Relaxed structures from a DFT study of SiH3SiH2 adsorbed on Ru/Si-terminated CsCl-type RuSi(110)

They can include metastable forms and reference structures, such as a clean host or a free molecule. Learned potentials proposed many of the starting structures, and made any amorphous part.

A slab (H5Ru32Si34), relaxed in rev-vdW-DF2 with the first 32 atoms held:
71
Lattice="10.1525 0 0 -3.3842 9.5719 0 0 0 22.5" pbc="T T F"
Ru 0.846 1.196 6
Si 3.384 1.196 6
Ru 5.922 1.196 6
Si 8.46 1.196 6
Si 0 3.59 6
Ru 2.538 3.59 6
Si 5.076 3.59 6
Ru 7.614 3.59 6
Ru -0.846 5.982 6
Si 1.692 5.982 6
Ru 4.23 5.982 6
Si 6.768 5.982 6
Si -1.692 8.375 6
Ru 0.846 8.375 6
Si 3.384 8.375 6
Ru 5.922 8.375 6
Si 0 0 8.072
Ru 2.538 0 8.072
Si 5.076 0 8.072
Ru 7.614 0 8.072
Ru -0.846 2.393 8.072
Si 1.692 2.393 8.072
Ru 4.23 2.393 8.072
Si 6.768 2.393 8.072
Si -1.692 4.786 8.072
Ru 0.846 4.786 8.072
Si 3.384 4.786 8.072
Ru 5.922 4.786 8.072
Ru -2.538 7.179 8.072
Si 0 7.179 8.072
Ru 2.538 7.179 8.072
Si 5.076 7.179 8.072
Ru 0.855 1.188 10.075
Ru 2.564 3.576 10.091
Ru -0.884 6 10.109
Ru 4.239 5.979 10.112
Ru 5.977 8.337 10.115
Ru 0.849 8.383 10.072
Si 3.367 1.185 10.158
Ru 5.89 1.242 10.165
Si 8.488 1.173 10.164
Si 0.019 3.58 10.167
Si 5.062 3.598 10.182
Ru 7.567 3.602 10.192
Si 1.683 5.984 10.175
Si 6.765 5.982 10.182
Si -1.673 8.389 10.154
Si 3.368 8.372 10.16
Ru -0.756 2.351 12.115
Ru 0.847 4.779 12.104
Ru 2.471 7.212 12.124
Ru 4.257 9.501 12.091
Ru -0.831 9.561 12.101
Si 5.082 0.023 12.225
Ru 4.117 2.471 12.237
Si -1.625 4.739 12.203
Si 6.767 9.537 12.232
Si 6.989 2.225 12.281
Si 1.698 2.416 12.3
Si 3.306 4.87 12.257
Ru 5.799 4.933 12.304
Ru -2.498 7.15 12.264
Si -0.014 7.146 12.26
Si 4.971 7.197 12.258
Si 5.68 3.225 13.919
H 4.115 2.403 13.953
H -2.419 7.33 13.972
Si 6.711 5.964 14.287
H 7.693 5.234 15.154
H 5.786 6.682 15.223
H 5.928 3.007 15.372

A slab (H5Ru32Si34), relaxed in rev-vdW-DF2 with the first 32 atoms held:
71
Lattice="10.1525 0 0 -3.3842 9.5719 0 0 0 22.5" pbc="T T F"
Ru 0.846 1.196 6
Si 3.384 1.196 6
Ru 5.922 1.196 6
Si 8.46 1.196 6
Si 0 3.59 6
Ru 2.538 3.59 6
Si 5.076 3.59 6
Ru 7.614 3.59 6
Ru -0.846 5.982 6
Si 1.692 5.982 6
Ru 4.23 5.982 6
Si 6.768 5.982 6
Si -1.692 8.375 6
Ru 0.846 8.375 6
Si 3.384 8.375 6
Ru 5.922 8.375 6
Si 0 0 8.072
Ru 2.538 0 8.072
Si 5.076 0 8.072
Ru 7.614 0 8.072
Ru -0.846 2.393 8.072
Si 1.692 2.393 8.072
Ru 4.23 2.393 8.072
Si 6.768 2.393 8.072
Si -1.692 4.786 8.072
Ru 0.846 4.786 8.072
Si 3.384 4.786 8.072
Ru 5.922 4.786 8.072
Ru -2.538 7.179 8.072
Si 0 7.179 8.072
Ru 2.538 7.179 8.072
Si 5.076 7.179 8.072
Ru 0.849 1.193 10.077
Ru 5.964 1.168 10.136
Ru 2.539 3.596 10.082
Ru 7.568 3.614 10.127
Ru -0.871 6.009 10.113
Ru 4.215 5.97 10.132
Ru 5.911 8.412 10.114
Si 3.378 1.2 10.176
Si 8.473 1.227 10.187
Si 0.001 3.589 10.167
Si 5.066 3.563 10.195
Si 1.672 5.953 10.181
Si 6.798 5.971 10.188
Ru 0.898 8.336 10.151
Si -1.668 8.4 10.168
Si 3.37 8.394 10.168
Si 5.081 7.188 11.982
Ru 2.543 0 12.119
Ru -0.814 2.406 12.114
Ru 4.194 2.381 12.124
Ru 0.822 4.771 12.12
Si 0.03 0.025 12.243
Si 3.35 4.742 12.233
Ru 7.555 7.161 12.205
Si 5.043 0.019 12.278
Ru 7.589 0.001 12.275
Si 6.772 2.405 12.267
Si -1.668 4.772 12.313
Ru 5.951 4.782 12.262
Si -0.036 7.164 12.266
Ru 2.591 7.161 12.331
Si 1.693 2.389 12.369
H 2.102 7.228 13.903
H 5.66 4.983 13.996
H 4.43 9.501 13.998
Si 6.216 6.587 14.16
Si 4.056 7.824 14.18
H 6.763 6.362 15.541
H 3.516 8.06 15.558

A slab (H5Ru32Si34), relaxed in rev-vdW-DF2 with the first 32 atoms held:
71
Lattice="10.1525 0 0 -3.3842 9.5719 0 0 0 22.5" pbc="T T F"
Ru 0.846 1.196 6
Si 3.384 1.196 6
Ru 5.922 1.196 6
Si 8.46 1.196 6
Si 0 3.59 6
Ru 2.538 3.59 6
Si 5.076 3.59 6
Ru 7.614 3.59 6
Ru -0.846 5.982 6
Si 1.692 5.982 6
Ru 4.23 5.982 6
Si 6.768 5.982 6
Si -1.692 8.375 6
Ru 0.846 8.375 6
Si 3.384 8.375 6
Ru 5.922 8.375 6
Si 0 0 8.072
Ru 2.538 0 8.072
Si 5.076 0 8.072
Ru 7.614 0 8.072
Ru -0.846 2.393 8.072
Si 1.692 2.393 8.072
Ru 4.23 2.393 8.072
Si 6.768 2.393 8.072
Si -1.692 4.786 8.072
Ru 0.846 4.786 8.072
Si 3.384 4.786 8.072
Ru 5.922 4.786 8.072
Ru -2.538 7.179 8.072
Si 0 7.179 8.072
Ru 2.538 7.179 8.072
Si 5.076 7.179 8.072
Ru 0.839 1.19 10.07
Ru 5.955 1.179 10.115
Ru 2.542 3.598 10.07
Ru 7.571 3.617 10.131
Ru -0.886 6.014 10.13
Ru 0.873 8.351 10.115
Si 3.377 1.202 10.165
Si 8.467 1.218 10.19
Si 0.005 3.586 10.164
Si 5.061 3.561 10.175
Si 1.675 5.969 10.19
Ru 4.244 5.969 10.153
Si 6.787 5.97 10.162
Si -1.67 8.399 10.175
Si 3.361 8.392 10.187
Ru 5.939 8.367 10.153
Ru 2.534 0.029 12.111
Ru -0.812 2.407 12.116
Ru 4.201 2.385 12.111
Ru 0.845 4.749 12.116
Si 5.044 7.202 12.08
Si 0.013 0.044 12.203
Ru 7.567 0.018 12.243
Si 3.348 4.759 12.204
Ru 2.505 7.218 12.242
Si 5.032 0.031 12.279
Si 6.779 2.388 12.257
Si -1.65 4.756 12.286
Ru 5.957 4.764 12.291
Ru -2.506 7.151 12.289
Si 0.008 7.171 12.258
Si 1.695 2.391 12.381
H 5.806 4.613 13.963
H 2.556 7.252 14.011
H -2.437 7.352 13.964
H 4.164 9.535 14.011
Si 6.159 6.409 14.096
Si 4.122 7.856 14.253
H 6.533 6.141 15.516

A slab (H5Ru32Si34), relaxed in rev-vdW-DF2 with the first 32 atoms held:
71
Lattice="10.1525 0 0 -3.3842 9.5719 0 0 0 22.5" pbc="T T F"
Ru 0.846 1.196 6
Si 3.384 1.196 6
Ru 5.922 1.196 6
Si 8.46 1.196 6
Si 0 3.59 6
Ru 2.538 3.59 6
Si 5.076 3.59 6
Ru 7.614 3.59 6
Ru -0.846 5.982 6
Si 1.692 5.982 6
Ru 4.23 5.982 6
Si 6.768 5.982 6
Si -1.692 8.375 6
Ru 0.846 8.375 6
Si 3.384 8.375 6
Ru 5.922 8.375 6
Si 0 0 8.072
Ru 2.538 0 8.072
Si 5.076 0 8.072
Ru 7.614 0 8.072
Ru -0.846 2.393 8.072
Si 1.692 2.393 8.072
Ru 4.23 2.393 8.072
Si 6.768 2.393 8.072
Si -1.692 4.786 8.072
Ru 0.846 4.786 8.072
Si 3.384 4.786 8.072
Ru 5.922 4.786 8.072
Ru -2.538 7.179 8.072
Si 0 7.179 8.072
Ru 2.538 7.179 8.072
Si 5.076 7.179 8.072
Ru 0.847 1.2 10.082
Ru 5.933 1.188 10.097
Si 8.475 1.217 10.146
Ru 2.499 3.619 10.12
Ru 7.617 3.592 10.082
Ru -0.805 5.955 10.121
Ru 4.195 6.006 10.138
Ru 0.879 8.35 10.137
Ru 5.911 8.383 10.097
Si 3.374 1.204 10.179
Si -0.016 3.566 10.18
Si 5.088 3.581 10.184
Si 1.685 5.972 10.183
Si 6.779 5.975 10.179
Si -1.704 8.383 10.184
Si 3.394 8.39 10.178
Ru 2.5 0.027 12.13
Ru 4.22 2.394 12.116
Ru 9.281 2.358 12.111
Ru 5.96 4.76 12.13
Ru -2.533 7.169 12.116
Si 5.022 0.039 12.232
Si 3.453 4.767 12.223
Si 5.131 7.141 12.232
Si -0.041 7.238 12.224
Ru 4.196 9.523 12.177
Si 6.738 2.341 12.318
Si 1.69 2.398 12.268
Si -1.686 4.786 12.268
Ru 0.844 4.781 12.266
Ru 2.521 7.159 12.327
Si 6.73 9.527 12.317
H 0.767 4.675 13.986
Si 3.446 8.466 14.23
Si 1.747 6.06 14.322
H 4.428 7.785 15.142
H 2.478 9.167 15.141
H 2.7 5.32 15.209
H 0.731 6.71 15.21
